Relaxed structures from a DFT study of these cases:
- bis(cyclopentadienyl)cobalt adsorbed on amorphous Al2O3 with 7.2 OH per nm²
- the reaction O-H* + CoCp2 → O-Co(C5H5)* + CpH (CoCp2 = bis(cyclopentadienyl)cobalt) on amorphous Al2O3 with 7.2 OH per nm²

They can include metastable forms and reference structures, such as a clean host or a free molecule. Learned potentials proposed many of the starting structures, and made any amorphous part.

A slab (Al36C10CoH24O61, net moment 1 μB), relaxed in r2SCAN+rVV10 with the first 52 atoms held:
132
Lattice="10.3634 0 0 -0.0736 10.699 0 0 0 32.5" pbc="T T F"
H 0.559 4.656 6
H 9.607 0.713 6.198
H 5.632 10.403 6.731
O 0.467 5.129 6.828
O 9.748 10.666 6.761
H 9.216 6.821 7.071
O 5.081 10.394 7.52
H 5.85 3.325 7.611
H 1.074 0.032 7.696
O 8.667 6.339 7.703
O 9.895 2.857 7.856
O 7.309 9.059 7.923
O 7.394 1.112 8.008
O 5.21 2.731 8.013
O 2.407 3.369 8.13
Al 9.449 4.684 8.081
Al 1.776 5.05 8.104
O 2.843 6.349 8.106
Al 8.641 10.293 8.097
O 1.708 0.529 8.281
Al 1.059 2.227 8.485
Al 5.694 1.061 8.626
O 7.882 4.029 8.639
O 9.609 8.793 8.656
Al 8.473 2.212 8.85
Al 5.698 9.097 8.78
Al 8.071 7.672 8.858
O 3.776 9.044 9.201
Al 3.864 3.176 9.336
O 0.419 4.942 9.326
O 9.387 0.712 9.424
Al 3.141 7.388 9.432
O 4.031 1.361 9.509
O 6.329 7.542 9.528
Al 2.936 10.63 9.5
O 5.972 10.427 9.972
Al 6.879 4.149 10.114
O 0.801 2.328 10.245
O 5.134 4.168 10.174
Al 10.305 8.272 10.16
O 1.593 7.613 10.329
O 9.011 7.104 10.36
O 7.605 2.534 10.503
O 2.728 4.054 10.619
Al 0.226 0.58 10.739
O 4.096 6.629 10.674
Al 0.954 4.024 10.782
O 1.936 10.629 10.955
O 7.274 5.504 11.122
Al 5.875 6.843 11.183
O 9.971 9.604 11.252
Al 4.009 4.947 11.604
Al 5.89 10.121 11.642
Al 8.892 5.935 11.7
O 10.052 4.547 11.95
Al 8.017 1.816 12.086
Al 1.987 7.268 12.084
O 9.744 1.326 12.211
O 6.373 8.447 12.192
O 4.389 10.526 12.503
O 6.896 0.55 12.572
O 2.474 5.648 12.566
O 5.234 5.972 12.62
O 0.264 7.418 12.661
Al 2.551 10.392 12.691
O 4.511 3.572 12.77
Al 10.091 9.12 12.897
O 2.733 8.53 13.071
O 7.639 3.126 13.178
O 2.311 1.421 13.335
O 8.608 5.924 13.511
O 0.875 10.222 13.533
Al 0.393 1.2 13.714
Al 3.496 2.586 13.835
Al 6.014 3.332 13.777
Al 9.662 4.355 13.804
Al 7.061 8.504 13.873
Al 5.337 0.226 14.049
O 8.812 8.612 13.962
O 0.3 2.914 14.321
Al 2.262 5.35 14.307
Al 5.125 6.139 14.324
O 5.079 1.908 14.48
O 0.543 5.506 14.534
Al 9.954 7.034 14.459
H 1.233 3.246 14.646
O 2.627 3.738 14.805
O 6.485 7.143 14.807
O 6.615 9.989 14.783
O 9.404 0.916 14.936
O 6.042 4.712 14.916
O 3.488 6.559 14.881
Al 2.846 8.331 14.945
O 3.877 9.976 14.916
Al 7.637 5.625 15.094
O 0.976 8.042 15.175
O 8.65 4.134 15.343
Al 8.03 10.658 15.662
Al 9.144 2.506 15.87
O 8.849 6.735 15.943
H 3.903 10.12 15.878
H 0.805 8.393 16.058
H 8.565 7.583 16.344
O 7.614 1.557 16.377
O 3.006 8.565 16.711
H 2.698 1.443 16.817
O 8.487 9.406 16.781
H 6.893 1.81 16.974
H 3.987 3.774 17.101
O 10.167 2.512 17.259
H 2.965 7.786 17.264
C 3.624 1.582 17.358
H 0.355 3.279 17.412
C 4.299 2.839 17.54
H 8.876 9.657 17.619
C 4.339 0.589 18.064
H 3.988 10.247 18.148
C 5.459 2.62 18.327
C 5.427 1.245 18.734
H 6.149 3.372 18.678
H 6.142 0.766 19.387
H 0.845 1.963 19.39
Co 3.674 2.104 19.364
H 2.029 4.359 19.689
C 1.69 2.165 20.034
C 2.34 3.445 20.173
C 2.403 1.238 20.812
H 2.207 0.18 20.886
C 3.418 3.313 21.082
C 3.515 1.931 21.404
H 4.1 4.09 21.389
H 4.266 1.482 22.037

A slab (Al36C10CoH24O61, net moment 1 μB), relaxed in r2SCAN+rVV10 with the first 52 atoms held:
132
Lattice="10.3634 0 0 -0.0736 10.699 0 0 0 32.5" pbc="T T F"
H 0.559 4.656 6
H 9.607 0.713 6.198
H 5.632 10.403 6.731
O 0.467 5.129 6.828
O 9.748 10.666 6.761
H 9.216 6.821 7.071
O 5.081 10.394 7.52
H 5.85 3.325 7.611
H 1.074 0.032 7.696
O 8.667 6.339 7.703
O 9.895 2.857 7.856
O 7.309 9.059 7.923
O 7.394 1.112 8.008
O 5.21 2.731 8.013
O 2.407 3.369 8.13
Al 9.449 4.684 8.081
Al 1.776 5.05 8.104
O 2.843 6.349 8.106
Al 8.641 10.293 8.097
O 1.708 0.529 8.281
Al 1.059 2.227 8.485
Al 5.694 1.061 8.626
O 7.882 4.029 8.639
O 9.609 8.793 8.656
Al 8.473 2.212 8.85
Al 5.698 9.097 8.78
Al 8.071 7.672 8.858
O 3.776 9.044 9.201
Al 3.864 3.176 9.336
O 0.419 4.942 9.326
O 9.387 0.712 9.424
Al 3.141 7.388 9.432
O 4.031 1.361 9.509
O 6.329 7.542 9.528
Al 2.936 10.63 9.5
O 5.972 10.427 9.972
Al 6.879 4.149 10.114
O 0.801 2.328 10.245
O 5.134 4.168 10.174
Al 10.305 8.272 10.16
O 1.593 7.613 10.329
O 9.011 7.104 10.36
O 7.605 2.534 10.503
O 2.728 4.054 10.619
Al 0.226 0.58 10.739
O 4.096 6.629 10.674
Al 0.954 4.024 10.782
O 1.936 10.629 10.955
O 7.274 5.504 11.122
Al 5.875 6.843 11.183
O 9.971 9.604 11.252
Al 4.009 4.947 11.604
Al 5.89 10.12 11.642
Al 8.893 5.935 11.701
O 10.052 4.546 11.951
Al 8.017 1.816 12.087
Al 1.985 7.269 12.083
O 9.744 1.328 12.209
O 6.374 8.446 12.191
O 4.389 10.524 12.501
O 6.895 0.55 12.573
O 2.473 5.65 12.564
O 5.233 5.973 12.622
O 0.26 7.416 12.658
Al 2.552 10.394 12.691
O 4.511 3.573 12.771
Al 10.092 9.119 12.898
O 2.729 8.531 13.07
O 7.64 3.128 13.178
O 2.312 1.421 13.334
O 8.605 5.922 13.513
O 0.874 10.223 13.534
Al 0.392 1.203 13.712
Al 3.498 2.585 13.837
Al 6.015 3.333 13.778
Al 9.658 4.35 13.805
Al 7.059 8.5 13.873
Al 5.342 0.227 14.044
O 8.811 8.612 13.962
O 0.3 2.914 14.324
Al 2.259 5.353 14.303
Al 5.122 6.139 14.326
O 5.083 1.907 14.477
O 0.54 5.506 14.532
Al 9.949 7.031 14.458
H 1.237 3.25 14.64
O 2.622 3.741 14.795
O 6.483 7.142 14.809
O 6.615 9.985 14.784
O 9.397 0.919 14.926
O 6.04 4.712 14.918
O 3.483 6.563 14.881
Al 2.84 8.335 14.944
O 3.873 9.983 14.91
Al 7.635 5.622 15.097
O 0.968 8.043 15.172
O 8.648 4.128 15.348
Al 8.037 10.65 15.656
Al 9.143 2.501 15.878
O 8.848 6.731 15.944
H 3.878 10.139 15.87
H 0.773 8.442 16.028
H 8.568 7.579 16.347
O 7.616 1.54 16.387
O 2.996 8.59 16.707
H 2.58 1.517 16.782
O 8.511 9.4 16.771
H 6.91 1.73 17.021
H 3.793 3.882 17.133
C 3.507 1.687 17.312
O 10.159 2.478 17.27
H 2.875 7.83 17.275
H 0.407 3.197 17.426
C 4.125 2.934 17.527
H 8.893 9.657 17.611
C 4.258 0.697 18.035
H 3.934 10.345 18.088
C 5.276 2.72 18.365
C 5.408 1.324 18.606
H 5.943 3.491 18.724
H 6.146 0.851 19.235
Co 3.568 2.107 19.357
H 0.735 1.839 19.459
H 1.774 4.277 19.851
C 1.584 2.076 20.082
C 2.139 3.352 20.271
H 2.294 0.065 20.777
C 2.436 1.135 20.76
C 3.325 3.209 21.08
H 3.974 4.015 21.386
C 3.456 1.848 21.45
H 4.24 1.421 22.054

A slab (Al36C10CoH24O61, net moment 1 μB), relaxed in r2SCAN+rVV10 with the first 52 atoms held:
132
Lattice="10.3634 0 0 -0.0736 10.699 0 0 0 32.5" pbc="T T F"
H 0.559 4.656 6
H 9.607 0.713 6.198
H 5.632 10.403 6.731
O 0.467 5.129 6.828
O 9.748 10.666 6.761
H 9.216 6.821 7.071
O 5.081 10.394 7.52
H 5.85 3.325 7.611
H 1.074 0.032 7.696
O 8.667 6.339 7.703
O 9.895 2.857 7.856
O 7.309 9.059 7.923
O 7.394 1.112 8.008
O 5.21 2.731 8.013
O 2.407 3.369 8.13
Al 9.449 4.684 8.081
Al 1.776 5.05 8.104
O 2.843 6.349 8.106
Al 8.641 10.293 8.097
O 1.708 0.529 8.281
Al 1.059 2.227 8.485
Al 5.694 1.061 8.626
O 7.882 4.029 8.639
O 9.609 8.793 8.656
Al 8.473 2.212 8.85
Al 5.698 9.097 8.78
Al 8.071 7.672 8.858
O 3.776 9.044 9.201
Al 3.864 3.176 9.336
O 0.419 4.942 9.326
O 9.387 0.712 9.424
Al 3.141 7.388 9.432
O 4.031 1.361 9.509
O 6.329 7.542 9.528
Al 2.936 10.63 9.5
O 5.972 10.427 9.972
Al 6.879 4.149 10.114
O 0.801 2.328 10.245
O 5.134 4.168 10.174
Al 10.305 8.272 10.16
O 1.593 7.613 10.329
O 9.011 7.104 10.36
O 7.605 2.534 10.503
O 2.728 4.054 10.619
Al 0.226 0.58 10.739
O 4.096 6.629 10.674
Al 0.954 4.024 10.782
O 1.936 10.629 10.955
O 7.274 5.504 11.122
Al 5.875 6.843 11.183
O 9.971 9.604 11.252
Al 4.009 4.947 11.604
Al 5.882 10.12 11.641
Al 8.893 5.929 11.705
O 10.067 4.554 11.957
Al 8.007 1.816 12.092
Al 1.991 7.28 12.08
O 9.727 1.311 12.205
O 6.369 8.449 12.192
O 4.382 10.537 12.499
O 6.876 0.553 12.58
O 2.473 5.653 12.56
O 5.235 5.974 12.618
O 0.281 7.435 12.671
Al 2.546 10.397 12.69
O 4.488 3.607 12.814
Al 10.095 9.138 12.901
O 2.751 8.527 13.073
O 7.611 3.122 13.177
O 2.301 1.437 13.307
O 8.623 5.929 13.514
O 0.888 10.236 13.524
Al 0.37 1.219 13.723
Al 3.505 2.548 13.804
Al 6.015 3.338 13.808
Al 9.694 4.345 13.831
Al 7.069 8.51 13.872
Al 5.349 0.227 14.04
O 8.818 8.609 13.955
Al 2.252 5.393 14.287
Al 5.143 6.146 14.32
O 0.215 2.887 14.357
O 5.064 1.908 14.482
Al 9.953 7.05 14.457
O 0.554 5.524 14.554
H 1.588 3.335 14.801
O 2.559 3.712 14.79
O 6.495 7.148 14.804
O 6.608 9.984 14.786
O 6.038 4.722 14.932
O 3.497 6.538 14.882
Al 2.858 8.342 14.943
O 3.86 9.999 14.91
O 9.429 0.83 14.96
Al 7.652 5.632 15.103
O 0.993 8.053 15.178
O 8.65 4.161 15.361
Al 8.008 10.671 15.687
Al 9.227 2.507 15.783
O 8.857 6.763 15.948
H 3.881 10.173 15.867
H 0.848 8.34 16.088
O 7.605 1.612 16.279
H 8.556 7.609 16.343
O 3.043 8.532 16.707
H 2.518 1.568 16.84
O 8.383 9.419 16.837
H 6.901 1.899 16.877
O 10.178 2.477 17.237
H 3.866 3.873 17.162
H 3.04 7.737 17.241
C 3.479 1.671 17.328
C 4.181 2.911 17.535
H 0.141 3.318 17.556
H 8.898 9.655 17.61
C 4.209 0.643 17.965
H 3.846 10.302 18.03
C 5.37 2.644 18.26
C 5.336 1.257 18.61
H 6.086 3.374 18.609
H 6.071 0.74 19.21
Co 3.618 2.112 19.349
H 0.799 1.947 19.464
H 1.977 4.343 19.814
C 1.658 2.136 20.091
C 2.309 3.414 20.253
H 2.22 0.124 20.847
C 2.406 1.186 20.806
C 3.419 3.256 21.119
C 3.535 1.864 21.386
H 4.106 4.026 21.431
H 4.31 1.396 21.975

A slab (Al36C10CoH24O61, net moment 1 μB), relaxed in r2SCAN+rVV10 with the first 52 atoms held:
132
Lattice="10.3634 0 0 -0.0736 10.699 0 0 0 32.5" pbc="T T F"
H 0.559 4.656 6
H 9.607 0.713 6.198
H 5.632 10.403 6.731
O 0.467 5.129 6.828
O 9.748 10.666 6.761
H 9.216 6.821 7.071
O 5.081 10.394 7.52
H 5.85 3.325 7.611
H 1.074 0.032 7.696
O 8.667 6.339 7.703
O 9.895 2.857 7.856
O 7.309 9.059 7.923
O 7.394 1.112 8.008
O 5.21 2.731 8.013
O 2.407 3.369 8.13
Al 9.449 4.684 8.081
Al 1.776 5.05 8.104
O 2.843 6.349 8.106
Al 8.641 10.293 8.097
O 1.708 0.529 8.281
Al 1.059 2.227 8.485
Al 5.694 1.061 8.626
O 7.882 4.029 8.639
O 9.609 8.793 8.656
Al 8.473 2.212 8.85
Al 5.698 9.097 8.78
Al 8.071 7.672 8.858
O 3.776 9.044 9.201
Al 3.864 3.176 9.336
O 0.419 4.942 9.326
O 9.387 0.712 9.424
Al 3.141 7.388 9.432
O 4.031 1.361 9.509
O 6.329 7.542 9.528
Al 2.936 10.63 9.5
O 5.972 10.427 9.972
Al 6.879 4.149 10.114
O 0.801 2.328 10.245
O 5.134 4.168 10.174
Al 10.305 8.272 10.16
O 1.593 7.613 10.329
O 9.011 7.104 10.36
O 7.605 2.534 10.503
O 2.728 4.054 10.619
Al 0.226 0.58 10.739
O 4.096 6.629 10.674
Al 0.954 4.024 10.782
O 1.936 10.629 10.955
O 7.274 5.504 11.122
Al 5.875 6.843 11.183
O 9.971 9.604 11.252
Al 4.009 4.947 11.604
Al 5.89 10.121 11.643
Al 8.892 5.935 11.7
O 10.052 4.547 11.95
Al 8.017 1.816 12.087
Al 1.987 7.268 12.084
O 9.744 1.326 12.211
O 6.373 8.447 12.192
O 4.389 10.526 12.504
O 6.896 0.55 12.572
O 2.474 5.649 12.566
O 5.234 5.972 12.62
O 0.264 7.417 12.66
Al 2.552 10.392 12.69
O 4.512 3.572 12.77
Al 10.092 9.12 12.897
O 2.732 8.53 13.07
O 7.639 3.126 13.178
O 2.312 1.42 13.336
O 8.608 5.923 13.511
O 0.876 10.222 13.532
Al 0.394 1.2 13.714
Al 3.497 2.586 13.835
Al 6.015 3.332 13.777
Al 9.662 4.354 13.804
Al 7.061 8.504 13.873
Al 5.338 0.225 14.05
O 8.812 8.611 13.961
O 0.301 2.914 14.32
Al 2.262 5.35 14.306
Al 5.126 6.139 14.324
O 5.081 1.908 14.48
O 0.543 5.506 14.533
Al 9.953 7.033 14.458
H 1.234 3.247 14.644
O 2.628 3.739 14.803
O 6.486 7.143 14.808
O 6.617 9.989 14.785
O 9.406 0.917 14.937
O 6.042 4.713 14.916
O 3.487 6.56 14.881
Al 2.844 8.331 14.945
O 3.879 9.974 14.918
Al 7.638 5.625 15.095
O 0.973 8.043 15.172
O 8.651 4.133 15.344
Al 8.033 10.658 15.663
Al 9.149 2.506 15.872
O 8.851 6.734 15.944
H 3.901 10.122 15.88
H 0.799 8.4 16.052
H 8.568 7.582 16.344
O 7.619 1.556 16.382
O 2.993 8.567 16.711
H 2.668 1.442 16.813
O 8.494 9.405 16.779
H 6.895 1.81 16.974
H 3.957 3.773 17.088
O 10.179 2.51 17.256
H 2.931 7.789 17.264
C 3.596 1.582 17.351
H 0.368 3.277 17.408
C 4.271 2.84 17.529
H 8.896 9.656 17.612
C 4.31 0.593 18.062
H 3.959 10.252 18.151
C 5.435 2.622 18.311
C 5.403 1.251 18.723
H 6.126 3.376 18.658
H 6.119 0.773 19.376
H 0.821 1.974 19.404
Co 3.651 2.114 19.356
H 2.011 4.37 19.681
C 1.669 2.179 20.042
C 2.325 3.458 20.168
C 2.391 1.255 20.814
H 2.196 0.197 20.895
C 3.408 3.329 21.072
C 3.506 1.949 21.4
H 4.092 4.108 21.371
H 4.261 1.502 22.03

A slab (Al36C10CoH24O61, net moment 1 μB), relaxed in r2SCAN+rVV10 with the first 52 atoms held:
132
Lattice="10.3634 0 0 -0.0736 10.699 0 0 0 32.5" pbc="T T F"
H 0.559 4.656 6
H 9.607 0.713 6.198
H 5.632 10.403 6.731
O 0.467 5.129 6.828
O 9.748 10.666 6.761
H 9.216 6.821 7.071
O 5.081 10.394 7.52
H 5.85 3.325 7.611
H 1.074 0.032 7.696
O 8.667 6.339 7.703
O 9.895 2.857 7.856
O 7.309 9.059 7.923
O 7.394 1.112 8.008
O 5.21 2.731 8.013
O 2.407 3.369 8.13
Al 9.449 4.684 8.081
Al 1.776 5.05 8.104
O 2.843 6.349 8.106
Al 8.641 10.293 8.097
O 1.708 0.529 8.281
Al 1.059 2.227 8.485
Al 5.694 1.061 8.626
O 7.882 4.029 8.639
O 9.609 8.793 8.656
Al 8.473 2.212 8.85
Al 5.698 9.097 8.78
Al 8.071 7.672 8.858
O 3.776 9.044 9.201
Al 3.864 3.176 9.336
O 0.419 4.942 9.326
O 9.387 0.712 9.424
Al 3.141 7.388 9.432
O 4.031 1.361 9.509
O 6.329 7.542 9.528
Al 2.936 10.63 9.5
O 5.972 10.427 9.972
Al 6.879 4.149 10.114
O 0.801 2.328 10.245
O 5.134 4.168 10.174
Al 10.305 8.272 10.16
O 1.593 7.613 10.329
O 9.011 7.104 10.36
O 7.605 2.534 10.503
O 2.728 4.054 10.619
Al 0.226 0.58 10.739
O 4.096 6.629 10.674
Al 0.954 4.024 10.782
O 1.936 10.629 10.955
O 7.274 5.504 11.122
Al 5.875 6.843 11.183
O 9.971 9.604 11.252
Al 4.009 4.947 11.604
Al 5.888 10.122 11.643
Al 8.895 5.933 11.704
O 10.052 4.539 11.955
Al 8.017 1.816 12.086
Al 1.981 7.268 12.083
O 9.744 1.331 12.208
O 6.368 8.446 12.193
O 4.385 10.525 12.5
O 6.892 0.555 12.572
O 2.474 5.652 12.565
O 5.232 5.97 12.623
O 4.522 3.563 12.745
O 0.253 7.407 12.654
Al 2.546 10.392 12.694
Al 10.087 9.113 12.898
O 2.717 8.533 13.071
O 7.647 3.133 13.175
O 2.301 1.422 13.321
O 8.602 5.909 13.517
O 0.863 10.222 13.542
Al 0.378 1.199 13.715
Al 3.495 2.585 13.8
Al 6.017 3.333 13.76
Al 9.651 4.335 13.811
Al 7.053 8.498 13.876
Al 5.328 0.225 14.049
O 8.804 8.601 13.957
Al 2.259 5.356 14.304
Al 5.117 6.141 14.326
O 0.303 2.904 14.355
O 5.074 1.913 14.469
O 0.537 5.495 14.533
Al 9.941 7.02 14.458
H 1.245 3.246 14.643
O 2.638 3.741 14.771
O 6.481 7.135 14.812
O 6.605 9.984 14.785
O 9.36 0.928 14.911
O 6.032 4.704 14.914
O 3.479 6.574 14.881
O 3.857 10.006 14.906
Al 2.821 8.344 14.95
Al 7.632 5.614 15.102
O 0.954 8.03 15.172
O 8.643 4.116 15.359
Al 8.023 10.65 15.662
Al 9.147 2.492 15.9
O 8.844 6.721 15.945
H 3.82 10.132 15.872
H 0.753 8.443 16.021
O 7.592 1.54 16.403
H 8.569 7.568 16.354
H 2.608 1.884 16.588
H 4.931 3.256 16.676
O 2.97 8.666 16.69
O 8.511 9.398 16.765
H 6.925 1.743 17.066
H 1.158 5.002 17.099
O 10.095 2.392 17.324
H 3.637 6.044 17.38
H 2.769 8.006 17.354
C 3.236 2.008 17.457
C 4.474 2.743 17.509
H 0.548 2.863 17.491
H 8.894 9.653 17.606
C 1.717 5.067 18.023
C 3.034 5.64 18.18
Co 3.111 3.659 18.742
C 2.944 1.56 18.757
C 4.991 2.661 18.83
H 2.062 1.017 19.059
H 5.885 3.141 19.2
C 1.292 4.612 19.284
H 0.366 4.099 19.496
C 3.999 2.015 19.62
C 3.383 5.595 19.551
H 4.308 5.938 19.987
C 2.352 4.874 20.218
H 4.05 1.85 20.685
H 2.338 4.616 21.266

A slab (Al36C10CoH24O61, net moment 1 μB), relaxed in r2SCAN+rVV10 with the first 52 atoms held:
132
Lattice="10.3634 0 0 -0.0736 10.699 0 0 0 32.5" pbc="T T F"
H 0.559 4.656 6
H 9.607 0.713 6.198
H 5.632 10.403 6.731
O 0.467 5.129 6.828
O 9.748 10.666 6.761
H 9.216 6.821 7.071
O 5.081 10.394 7.52
H 5.85 3.325 7.611
H 1.074 0.032 7.696
O 8.667 6.339 7.703
O 9.895 2.857 7.856
O 7.309 9.059 7.923
O 7.394 1.112 8.008
O 5.21 2.731 8.013
O 2.407 3.369 8.13
Al 9.449 4.684 8.081
Al 1.776 5.05 8.104
O 2.843 6.349 8.106
Al 8.641 10.293 8.097
O 1.708 0.529 8.281
Al 1.059 2.227 8.485
Al 5.694 1.061 8.626
O 7.882 4.029 8.639
O 9.609 8.793 8.656
Al 8.473 2.212 8.85
Al 5.698 9.097 8.78
Al 8.071 7.672 8.858
O 3.776 9.044 9.201
Al 3.864 3.176 9.336
O 0.419 4.942 9.326
O 9.387 0.712 9.424
Al 3.141 7.388 9.432
O 4.031 1.361 9.509
O 6.329 7.542 9.528
Al 2.936 10.63 9.5
O 5.972 10.427 9.972
Al 6.879 4.149 10.114
O 0.801 2.328 10.245
O 5.134 4.168 10.174
Al 10.305 8.272 10.16
O 1.593 7.613 10.329
O 9.011 7.104 10.36
O 7.605 2.534 10.503
O 2.728 4.054 10.619
Al 0.226 0.58 10.739
O 4.096 6.629 10.674
Al 0.954 4.024 10.782
O 1.936 10.629 10.955
O 7.274 5.504 11.122
Al 5.875 6.843 11.183
O 9.971 9.604 11.252
Al 4.009 4.947 11.604
Al 5.889 10.122 11.644
Al 8.892 5.932 11.702
O 10.055 4.546 11.954
Al 8.019 1.816 12.085
Al 1.985 7.269 12.086
O 9.747 1.33 12.207
O 6.373 8.446 12.191
O 4.388 10.525 12.508
O 6.894 0.554 12.573
O 2.474 5.65 12.566
O 5.233 5.971 12.622
O 0.262 7.423 12.667
Al 2.549 10.393 12.689
O 4.519 3.565 12.755
Al 10.089 9.124 12.9
O 2.73 8.533 13.073
O 7.64 3.128 13.172
O 2.311 1.422 13.323
O 8.611 5.924 13.513
O 0.874 10.226 13.534
Al 0.395 1.207 13.71
Al 3.496 2.589 13.814
Al 6.016 3.333 13.764
Al 9.669 4.351 13.812
Al 7.057 8.498 13.873
O 8.809 8.628 13.972
Al 5.335 0.23 14.051
O 0.308 2.913 14.337
Al 2.265 5.352 14.309
Al 5.123 6.136 14.327
O 5.073 1.914 14.483
O 0.546 5.509 14.535
Al 9.958 7.034 14.466
H 1.251 3.248 14.648
O 2.629 3.737 14.783
O 6.485 7.138 14.81
O 6.607 9.983 14.781
O 9.391 0.922 14.91
O 6.045 4.707 14.91
O 3.486 6.564 14.876
Al 2.841 8.332 14.945
O 3.872 9.996 14.929
Al 7.641 5.621 15.095
O 0.973 8.05 15.186
O 8.648 4.122 15.346
Al 8.053 10.631 15.634
Al 9.138 2.494 15.882
O 8.851 6.73 15.941
H 3.896 10.077 15.899
H 0.774 8.433 16.05
H 8.575 7.584 16.339
O 7.596 1.521 16.363
H 3.258 1.545 16.648
O 3.039 8.572 16.705
O 8.542 9.378 16.741
H 5.382 3.203 16.811
H 6.921 1.696 17.031
O 10.091 2.44 17.309
H 2.981 7.793 17.258
C 3.579 2.084 17.527
H 0.393 3.1 17.5
H 5.866 9.896 17.459
C 4.71 2.951 17.615
H 8.532 9.553 17.684
C 5.733 10.28 18.461
C 2.862 2.126 18.766
H 7.663 0.778 18.876
Co 4.825 1.338 18.995
H 1.957 1.58 18.984
C 4.771 3.408 18.951
H 3.745 9.404 18.987
C 6.715 0.376 19.203
C 4.602 9.977 19.303
H 5.534 4.046 19.371
C 3.614 2.912 19.656
C 6.095 0.647 20.462
C 4.806 10.597 20.549
H 3.389 3.094 20.696
H 6.511 1.267 21.242
H 4.12 10.601 21.381

A slab (Al36C5CoH18O61, net moment 3 μB), relaxed in r2SCAN+rVV10 with the first 52 atoms held:
121
Lattice="10.3634 0 0 -0.0736 10.699 0 0 0 32.5" pbc="T T F"
H 0.559 4.656 6
H 9.607 0.713 6.199
H 5.632 10.403 6.731
O 0.467 5.129 6.829
O 9.748 10.666 6.761
H 9.216 6.821 7.071
O 5.081 10.394 7.52
H 5.85 3.325 7.611
H 1.074 0.032 7.696
O 8.667 6.339 7.703
O 9.895 2.857 7.856
O 7.309 9.059 7.923
O 7.394 1.112 8.008
O 5.21 2.731 8.013
O 2.407 3.369 8.13
Al 9.449 4.684 8.081
Al 1.776 5.05 8.104
O 2.843 6.349 8.106
Al 8.641 10.293 8.097
O 1.708 0.529 8.281
Al 1.059 2.227 8.485
Al 5.694 1.061 8.626
O 7.882 4.029 8.639
O 9.609 8.793 8.656
Al 8.473 2.212 8.85
Al 5.698 9.097 8.78
Al 8.071 7.672 8.858
O 3.776 9.044 9.201
Al 3.864 3.176 9.336
O 0.419 4.942 9.326
O 9.387 0.712 9.424
Al 3.141 7.388 9.432
O 4.031 1.361 9.509
O 6.329 7.542 9.528
Al 2.936 10.63 9.5
O 5.972 10.427 9.972
Al 6.879 4.149 10.114
O 0.801 2.328 10.245
O 5.134 4.168 10.174
Al 10.305 8.272 10.16
O 1.593 7.613 10.329
O 9.011 7.104 10.36
O 7.605 2.534 10.503
O 2.728 4.054 10.619
Al 0.226 0.58 10.739
O 4.096 6.629 10.674
Al 0.954 4.024 10.781
O 1.936 10.629 10.955
O 7.274 5.504 11.122
Al 5.875 6.843 11.183
O 9.971 9.604 11.252
Al 4.009 4.947 11.604
Al 5.89 10.113 11.642
Al 8.888 5.95 11.693
O 10.034 4.579 11.907
Al 8.012 1.813 12.083
Al 2.004 7.253 12.084
O 9.718 1.282 12.202
O 6.392 8.457 12.214
O 4.401 10.531 12.507
O 6.871 0.567 12.576
O 2.488 5.628 12.593
O 5.234 5.979 12.622
O 0.287 7.396 12.65
Al 2.575 10.384 12.688
O 4.492 3.595 12.811
Al 10.116 9.099 12.889
O 2.75 8.52 13.073
O 7.646 3.144 13.16
O 2.357 1.393 13.391
O 8.613 5.921 13.507
O 0.894 10.213 13.514
Al 0.397 1.188 13.691
Al 6.033 3.353 13.79
Al 9.629 4.348 13.755
Al 3.534 2.559 13.868
Al 7.104 8.544 13.91
O 8.853 8.568 13.949
Al 5.425 0.236 14.037
O 0.369 2.963 13.971
Al 2.276 5.353 14.334
Al 5.142 6.17 14.325
H 1.181 3.263 14.44
O 5.118 1.914 14.483
O 0.554 5.482 14.546
Al 9.969 7.021 14.454
O 6.503 7.166 14.813
O 6.718 10.046 14.81
O 2.675 3.722 14.929
O 6.05 4.736 14.919
O 3.496 6.562 14.902
O 4.001 9.929 14.915
O 9.521 0.989 14.991
Al 2.858 8.344 14.951
Al 7.648 5.638 15.094
O 0.985 8.033 15.174
O 8.654 4.122 15.32
Al 8.151 0.068 15.802
H 0.719 8.545 15.95
H 4.053 9.992 15.884
Al 9.018 2.492 15.951
O 8.872 6.718 15.95
H 8.615 7.589 16.331
O 7.719 1.551 16.607
O 3.009 8.663 16.702
O 8.659 9.376 16.721
Co 2.157 3.035 16.802
H 4.944 2.086 16.877
O 0.151 2.999 16.871
H 10.319 3.896 17.171
H 2.808 7.968 17.326
C 4.108 2.324 17.52
H 8.722 9.524 17.667
H 3.065 0.36 17.788
H 4.386 4.513 17.871
C 3.131 1.417 18.013
C 3.819 3.612 18.054
C 2.269 2.132 18.881
C 2.673 3.492 18.89
H 1.392 1.734 19.367
H 2.207 4.29 19.45
